Relaxed structures from a DFT study of Ti(OMe)4 adsorbed on bare TiN(100)

They can include metastable forms and reference structures, such as a clean host or a free molecule. Learned potentials proposed many of the starting structures, and made any amorphous part.

A slab (C4H12N52O4Ti53), relaxed in r2SCAN+rVV10 with the first 52 atoms held:
125
Lattice="10.77 0 0 0 10.77 0 0 0 30" pbc="T T F"
N 0 0 5
Ti 2.071 0.414 5
N 4.142 0.828 5
Ti 6.213 1.243 5
N 8.285 1.657 5
Ti 10.356 2.071 5
N 1.657 2.485 5
Ti 3.728 2.9 5
N 5.799 3.314 5
Ti 7.87 3.728 5
N 9.941 4.142 5
Ti 1.243 4.557 5
N 3.314 4.971 5
Ti 5.385 5.385 5
N 7.456 5.799 5
Ti 9.527 6.213 5
N 0.828 6.628 5
Ti 2.9 7.042 5
N 4.971 7.456 5
Ti 7.042 7.87 5
N 9.113 8.285 5
Ti 0.414 8.699 5
N 2.485 9.113 5
Ti 4.557 9.527 5
N 6.628 9.941 5
Ti 8.699 10.356 5
Ti 0 0 7.112
N 2.071 0.414 7.112
Ti 4.142 0.828 7.112
N 6.213 1.243 7.112
Ti 8.285 1.657 7.112
N 10.356 2.071 7.112
Ti 1.657 2.485 7.112
N 3.728 2.9 7.112
Ti 5.799 3.314 7.112
N 7.87 3.728 7.112
Ti 9.941 4.142 7.112
N 1.243 4.557 7.112
Ti 3.314 4.971 7.112
N 5.385 5.385 7.112
Ti 7.456 5.799 7.112
N 9.527 6.213 7.112
Ti 0.828 6.628 7.112
N 2.9 7.042 7.112
Ti 4.971 7.456 7.112
N 7.042 7.87 7.112
Ti 9.113 8.285 7.112
N 0.414 8.699 7.112
Ti 2.485 9.113 7.112
N 4.557 9.527 7.112
Ti 6.628 9.941 7.112
N 8.699 10.356 7.112
N 0 0 9.23
Ti 2.066 0.419 9.214
N 4.143 0.829 9.237
Ti 6.21 1.268 9.227
N 8.281 1.661 9.235
Ti 10.351 2.066 9.214
N 1.661 2.489 9.235
Ti 3.743 2.926 9.217
N 5.796 3.314 9.249
Ti 7.844 3.743 9.217
N 9.941 4.143 9.237
Ti 1.268 4.56 9.227
N 3.314 4.974 9.249
N 7.456 5.796 9.249
Ti 9.502 6.21 9.227
N 0.828 6.627 9.237
Ti 2.926 7.027 9.217
N 4.974 7.456 9.249
Ti 7.027 7.844 9.217
N 9.109 8.281 9.235
Ti 0.419 8.704 9.214
N 2.489 9.109 9.235
Ti 4.56 9.502 9.227
N 6.627 9.942 9.237
Ti 8.704 10.351 9.214
Ti 5.385 5.385 9.354
Ti 0 0 11.224
Ti 4.133 0.809 11.217
Ti 8.3 1.655 11.219
Ti 1.655 2.471 11.219
Ti 9.961 4.133 11.217
Ti 0.809 6.638 11.217
Ti 9.115 8.3 11.219
Ti 2.47 9.115 11.219
Ti 6.638 9.961 11.217
N 3.712 2.875 11.335
N 7.895 3.712 11.335
N 2.875 7.058 11.335
N 7.058 7.895 11.335
N 2.064 0.414 11.378
N 6.222 1.22 11.38
N 10.356 2.064 11.378
Ti 5.809 3.231 11.362
N 1.22 4.548 11.38
Ti 3.231 4.962 11.362
N 5.385 5.385 11.38
Ti 7.539 5.809 11.362
N 9.55 6.222 11.38
Ti 4.961 7.539 11.362
N 0.414 8.707 11.378
N 4.548 9.55 11.38
N 8.706 10.356 11.378
Ti 5.385 5.386 13.271
O 5.74 3.443 13.467
O 3.442 5.032 13.468
O 7.329 5.74 13.468
O 5.032 7.33 13.468
H 5.478 1.508 14.105
H 4.009 2.527 14.13
H 8.252 4.007 14.117
H 1.506 5.308 14.097
H 9.261 5.484 14.117
H 2.537 6.768 14.133
H 6.769 8.229 14.138
H 5.315 9.268 14.086
C 5.092 2.515 14.305
C 8.255 5.088 14.304
C 2.515 5.684 14.303
C 5.684 8.258 14.302
H 5.279 2.75 15.36
H 8.011 5.261 15.36
H 2.743 5.49 15.359
H 5.481 8.038 15.357

A slab (C4H12N52O4Ti53), relaxed in r2SCAN+rVV10 with the first 52 atoms held:
125
Lattice="10.77 0 0 0 10.77 0 0 0 30" pbc="T T F"
N 0 0 5
Ti 2.071 0.414 5
N 4.142 0.828 5
Ti 6.213 1.243 5
N 8.285 1.657 5
Ti 10.356 2.071 5
N 1.657 2.485 5
Ti 3.728 2.9 5
N 5.799 3.314 5
Ti 7.87 3.728 5
N 9.941 4.142 5
Ti 1.243 4.557 5
N 3.314 4.971 5
Ti 5.385 5.385 5
N 7.456 5.799 5
Ti 9.527 6.213 5
N 0.828 6.628 5
Ti 2.9 7.042 5
N 4.971 7.456 5
Ti 7.042 7.87 5
N 9.113 8.285 5
Ti 0.414 8.699 5
N 2.485 9.113 5
Ti 4.557 9.527 5
N 6.628 9.941 5
Ti 8.699 10.356 5
Ti 0 0 7.112
N 2.071 0.414 7.112
Ti 4.142 0.828 7.112
N 6.213 1.243 7.112
Ti 8.285 1.657 7.112
N 10.356 2.071 7.112
Ti 1.657 2.485 7.112
N 3.728 2.9 7.112
Ti 5.799 3.314 7.112
N 7.87 3.728 7.112
Ti 9.941 4.142 7.112
N 1.243 4.557 7.112
Ti 3.314 4.971 7.112
N 5.385 5.385 7.112
Ti 7.456 5.799 7.112
N 9.527 6.213 7.112
Ti 0.828 6.628 7.112
N 2.9 7.042 7.112
Ti 4.971 7.456 7.112
N 7.042 7.87 7.112
Ti 9.113 8.285 7.112
N 0.414 8.699 7.112
Ti 2.485 9.113 7.112
N 4.557 9.527 7.112
Ti 6.628 9.941 7.112
N 8.699 10.356 7.112
Ti 2.056 0.388 9.217
N 4.137 0.825 9.235
Ti 6.219 1.248 9.213
N 8.287 1.653 9.235
Ti 10.358 2.045 9.227
N 1.656 2.485 9.237
Ti 3.733 2.894 9.215
N 5.799 3.314 9.23
Ti 7.864 3.734 9.213
N 9.942 4.143 9.238
Ti 1.239 4.582 9.227
N 3.31 4.975 9.234
Ti 5.379 5.379 9.214
N 7.46 5.803 9.236
Ti 9.542 6.241 9.216
Ti 2.872 7.055 9.215
N 4.971 7.456 9.237
Ti 7.068 7.873 9.226
N 2.484 9.11 9.249
Ti 4.528 9.523 9.23
N 6.627 9.94 9.237
Ti 8.726 10.34 9.216
N 0.826 6.628 9.251
N 9.114 8.288 9.251
N 0.003 10.769 9.25
Ti 0.415 8.698 9.361
Ti 4.146 0.844 11.217
Ti 8.268 1.661 11.217
Ti 1.665 2.504 11.217
Ti 5.799 3.314 11.224
Ti 9.932 4.125 11.22
Ti 3.329 4.967 11.217
Ti 7.456 5.785 11.22
Ti 4.991 7.447 11.215
Ti 6.609 9.95 11.217
N 2.087 0.44 11.337
N 9.511 6.189 11.335
N 2.924 7.023 11.331
N 8.673 10.372 11.331
Ti 10.752 0.08 11.363
N 6.213 1.25 11.378
N 10.346 2.093 11.379
N 3.735 2.899 11.38
N 7.862 3.727 11.377
N 1.251 4.533 11.378
N 5.385 5.378 11.378
Ti 0.83 6.546 11.369
N 7.02 7.861 11.377
Ti 9.036 8.272 11.369
N 0.416 8.7 11.387
Ti 2.565 9.118 11.365
N 4.58 9.535 11.382
Ti 0.418 8.699 13.285
O 0.839 6.764 13.461
O 9.243 8.363 13.457
O 2.354 9.09 13.457
O 0.033 10.646 13.465
H 1.64 1.07 13.99
H 2.809 6.527 14.042
H 1.782 5.071 14.141
H 7.312 8.607 14.109
H 8.313 10.09 14.108
H 0.026 1.777 14.244
H 3.649 10.521 14.195
C 0.608 0.85 14.298
C 1.804 6.158 14.284
C 8.316 9.008 14.295
H 4.176 8.841 14.381
C 3.3 9.501 14.403
H 0.625 0.515 15.343
H 1.601 6.368 15.342
H 8.563 8.836 15.35
H 2.88 9.483 15.417

The free adsorbate (C4H12O4Ti), relaxed in r2SCAN+rVV10:
21
C4H12O4Ti
Ti 0.001 0.002 0.001
C -2.756 0.212 1.253
O -1.493 -0.318 0.96
H -2.986 1.067 0.609
H -3.523 -0.553 1.104
H -2.793 0.539 2.297
C 2.668 -0.377 1.396
O 1.429 0.197 1.085
H 2.94 -1.15 0.669
H 2.635 -0.828 2.392
H 3.446 0.393 1.392
C -0.244 -2.626 -1.496
O 0.295 -1.395 -1.1
H -0.602 -2.565 -2.528
H -1.08 -2.918 -0.851
H 0.525 -3.402 -1.442
C 0.331 2.79 -1.154
O -0.228 1.524 -0.94
H 0.752 2.849 -2.162
H 1.125 3 -0.429
H -0.442 3.558 -1.057

A slab (C4H12N52O4Ti53), relaxed in rev-vdW-DF2 with the first 52 atoms held:
125
Lattice="10.7851 0 0 0 10.7851 0 0 0 30.042" pbc="T T F"
N 0 0 5.007
Ti 2.074 0.415 5.007
N 4.148 0.829 5.007
Ti 6.222 1.245 5.007
N 8.297 1.659 5.007
Ti 10.37 2.074 5.007
N 1.659 2.489 5.007
Ti 3.733 2.904 5.007
N 5.807 3.319 5.007
Ti 7.881 3.733 5.007
N 9.955 4.148 5.007
Ti 1.245 4.563 5.007
N 3.319 4.978 5.007
Ti 5.393 5.393 5.007
N 7.466 5.807 5.007
Ti 9.54 6.222 5.007
N 0.829 6.637 5.007
Ti 2.904 7.052 5.007
N 4.978 7.466 5.007
Ti 7.052 7.881 5.007
N 9.126 8.297 5.007
Ti 0.415 8.711 5.007
N 2.489 9.126 5.007
Ti 4.563 9.54 5.007
N 6.637 9.955 5.007
Ti 8.711 10.37 5.007
Ti 0 0 7.122
N 2.074 0.415 7.122
Ti 4.148 0.829 7.122
N 6.222 1.245 7.122
Ti 8.297 1.659 7.122
N 10.37 2.074 7.122
Ti 1.659 2.489 7.122
N 3.733 2.904 7.122
Ti 5.807 3.319 7.122
N 7.881 3.733 7.122
Ti 9.955 4.148 7.122
N 1.245 4.563 7.122
Ti 3.319 4.978 7.122
N 5.393 5.393 7.122
Ti 7.466 5.807 7.122
N 9.54 6.222 7.122
Ti 0.829 6.637 7.122
N 2.904 7.052 7.122
Ti 4.978 7.466 7.122
N 7.052 7.881 7.122
Ti 9.126 8.297 7.122
N 0.415 8.711 7.122
Ti 2.489 9.126 7.122
N 4.563 9.54 7.122
Ti 6.637 9.955 7.122
N 8.711 10.37 7.122
N 0 0 9.244
Ti 2.069 0.419 9.222
N 4.149 0.829 9.249
Ti 6.218 1.27 9.236
N 8.293 1.664 9.248
Ti 10.366 2.069 9.222
N 1.664 2.492 9.248
Ti 3.748 2.931 9.23
Ti 7.854 3.748 9.23
N 9.956 4.149 9.249
Ti 1.27 4.567 9.236
Ti 9.515 6.218 9.236
N 0.829 6.636 9.249
Ti 2.931 7.037 9.23
Ti 7.037 7.854 9.23
N 9.121 8.293 9.248
Ti 0.419 8.716 9.222
N 2.492 9.121 9.248
Ti 4.567 9.515 9.236
N 6.636 9.956 9.249
Ti 8.716 10.366 9.222
N 5.804 3.319 9.261
N 3.319 4.981 9.261
N 7.466 5.804 9.261
N 4.981 7.466 9.261
Ti 5.393 5.393 9.36
Ti 0 0 11.238
Ti 4.137 0.809 11.229
Ti 8.312 1.657 11.233
Ti 1.657 2.473 11.233
Ti 9.976 4.137 11.229
Ti 0.809 6.648 11.229
Ti 9.127 8.312 11.233
Ti 2.473 9.127 11.233
Ti 6.648 9.976 11.229
N 2.067 0.414 11.391
N 6.231 1.222 11.395
N 10.371 2.067 11.391
N 3.717 2.878 11.353
Ti 5.817 3.234 11.374
N 7.907 3.717 11.353
N 1.222 4.554 11.395
Ti 3.234 4.968 11.374
N 5.393 5.393 11.396
Ti 7.551 5.817 11.374
N 9.563 6.231 11.395
N 2.878 7.068 11.353
Ti 4.968 7.551 11.374
N 7.068 7.907 11.353
N 0.414 8.718 11.391
N 4.554 9.563 11.395
N 8.718 10.37 11.391
Ti 5.393 5.392 13.291
O 5.755 3.446 13.49
O 3.446 5.03 13.49
O 7.339 5.755 13.49
O 5.03 7.339 13.49
H 5.528 1.504 14.158
H 4.032 2.507 14.178
H 8.279 4.032 14.177
H 1.504 5.257 14.158
H 9.281 5.528 14.159
H 2.506 6.753 14.178
H 6.753 8.278 14.178
H 5.257 9.281 14.158
C 5.125 2.515 14.347
C 8.27 5.125 14.347
C 2.515 5.66 14.347
C 5.66 8.27 14.347
H 5.315 2.77 15.406
H 8.014 5.314 15.406
H 2.77 5.47 15.406
H 5.47 8.014 15.406

A slab (C4H12N52O4Ti53), relaxed in vdW-DF2 with the first 52 atoms held:
125
Lattice="11.0371 0 0 0 11.0371 0 0 0 30.744" pbc="T T F"
N 0 0 5.124
Ti 2.122 0.424 5.124
N 4.245 0.849 5.124
Ti 6.367 1.274 5.124
N 8.491 1.698 5.124
Ti 10.613 2.122 5.124
N 1.698 2.547 5.124
Ti 3.821 2.972 5.124
N 5.943 3.396 5.124
Ti 8.065 3.821 5.124
N 10.188 4.245 5.124
Ti 1.274 4.67 5.124
N 3.396 5.094 5.124
Ti 5.519 5.519 5.124
N 7.641 5.943 5.124
Ti 9.763 6.367 5.124
N 0.849 6.792 5.124
Ti 2.972 7.217 5.124
N 5.094 7.641 5.124
Ti 7.217 8.065 5.124
N 9.339 8.491 5.124
Ti 0.424 8.915 5.124
N 2.547 9.339 5.124
Ti 4.67 9.763 5.124
N 6.792 10.188 5.124
Ti 8.915 10.613 5.124
Ti 0 0 7.288
N 2.122 0.424 7.288
Ti 4.245 0.849 7.288
N 6.367 1.274 7.288
Ti 8.491 1.698 7.288
N 10.613 2.122 7.288
Ti 1.698 2.547 7.288
N 3.821 2.972 7.288
Ti 5.943 3.396 7.288
N 8.065 3.821 7.288
Ti 10.188 4.245 7.288
N 1.274 4.67 7.288
Ti 3.396 5.094 7.288
N 5.519 5.519 7.288
Ti 7.641 5.943 7.288
N 9.763 6.367 7.288
Ti 0.849 6.792 7.288
N 2.972 7.217 7.288
Ti 5.094 7.641 7.288
N 7.217 8.065 7.288
Ti 9.339 8.491 7.288
N 0.424 8.915 7.288
Ti 2.547 9.339 7.288
N 4.67 9.763 7.288
Ti 6.792 10.188 7.288
N 8.915 10.613 7.288
Ti 2.114 0.43 9.432
Ti 10.607 2.114 9.432
Ti 0.429 8.923 9.432
Ti 8.923 10.607 9.432
N 0 0 9.466
N 4.245 0.848 9.473
Ti 6.363 1.307 9.452
N 8.487 1.704 9.473
N 1.704 2.55 9.473
Ti 3.843 3.011 9.456
N 5.939 3.398 9.493
Ti 8.026 3.843 9.456
N 10.19 4.245 9.473
Ti 1.308 4.674 9.452
N 3.398 5.098 9.493
N 7.639 5.939 9.493
Ti 9.729 6.363 9.453
N 0.847 6.792 9.473
Ti 3.011 7.194 9.456
N 5.098 7.639 9.493
Ti 7.194 8.026 9.456
N 9.333 8.487 9.473
N 2.55 9.333 9.473
Ti 4.674 9.729 9.453
N 6.792 10.19 9.473
Ti 5.519 5.519 9.625
Ti 0 0 11.505
Ti 4.225 0.812 11.492
Ti 8.518 1.701 11.499
Ti 1.701 2.519 11.499
Ti 10.225 4.225 11.492
Ti 0.812 6.812 11.492
Ti 9.336 8.518 11.499
Ti 2.519 9.336 11.499
Ti 6.812 10.225 11.492
N 2.112 0.422 11.643
N 10.615 2.112 11.643
N 3.802 2.94 11.61
N 8.097 3.802 11.61
N 2.94 7.235 11.61
N 7.235 8.097 11.61
N 0.422 8.925 11.643
N 8.925 10.615 11.643
N 6.379 1.247 11.657
Ti 5.947 3.271 11.67
N 1.247 4.659 11.657
Ti 3.272 5.09 11.67
N 5.519 5.519 11.696
Ti 7.766 5.947 11.67
N 9.79 6.378 11.657
Ti 5.09 7.766 11.67
N 4.659 9.79 11.657
Ti 5.519 5.518 13.611
O 5.894 3.535 13.811
O 3.535 5.143 13.811
O 7.502 5.894 13.811
O 5.143 7.502 13.811
H 5.748 1.616 14.587
H 4.221 2.547 14.579
H 8.47 4.223 14.607
H 1.607 5.313 14.561
H 9.427 5.733 14.569
H 2.576 6.815 14.616
H 6.818 8.488 14.579
H 5.293 9.422 14.585
C 5.305 2.606 14.735
C 8.431 5.311 14.738
C 2.606 5.726 14.738
C 5.734 8.431 14.735
H 5.498 2.925 15.766
H 2.903 5.492 15.767
H 8.127 5.533 15.767
H 5.539 8.114 15.766
